Relaxed crystal structures

MnCoB3 (Cmcm), relaxed in r2SCAN:
{"group": "Cmcm", "cell": {"a": 2.956, "b": 17.859, "c": 2.948}, "sites": [["Co", "4c", 0, 0.0719, 0.25], ["Mn", "4c", 0, 0.796, 0.25], ["B", "4c", 0, 0.3816, 0.25], ["B", "4c", 0, 0.4764, 0.25], ["B", "4c", 0, 0.6726, 0.25]]}

Mo3Mn3B8 (Pmm2), relaxed in r2SCAN:
{"group": "Pmm2", "cell": {"a": 3.048, "b": 3.126, "c": 13.421}, "sites": [["Mo", "1a", 0, 0, 0], ["Mn", "1b", 0, 0.5, 0.3066], ["Mn", "1c", 0.5, 0, 0.8154], ["Mo", "1a", 0, 0, 0.6262], ["Mn", "1d", 0.5, 0.5, 0.1293], ["Mo", "1d", 0.5, 0.5, 0.4935], ["B", "1a", 0, 0, 0.1731], ["B", "1a", 0, 0, 0.4402], ["B", "1b", 0, 0.5, 0.7514], ["B", "1b", 0, 0.5, 0.8779], ["B", "1c", 0.5, 0, 0.2424], ["B", "1c", 0.5, 0, 0.3688], ["B", "1d", 0.5, 0.5, 0.6806], ["B", "1d", 0.5, 0.5, 0.9505]]}

MoMnB3 (Cmcm), relaxed in r2SCAN:
{"group": "Cmcm", "cell": {"a": 3.105, "b": 18.95, "c": 3.04}, "sites": [["Mn", "4c", 0, 0.068, 0.25], ["Mo", "4c", 0, 0.7966, 0.25], ["B", "4c", 0, 0.3859, 0.25], ["B", "4c", 0, 0.4773, 0.25], ["B", "4c", 0, 0.6634, 0.25]]}
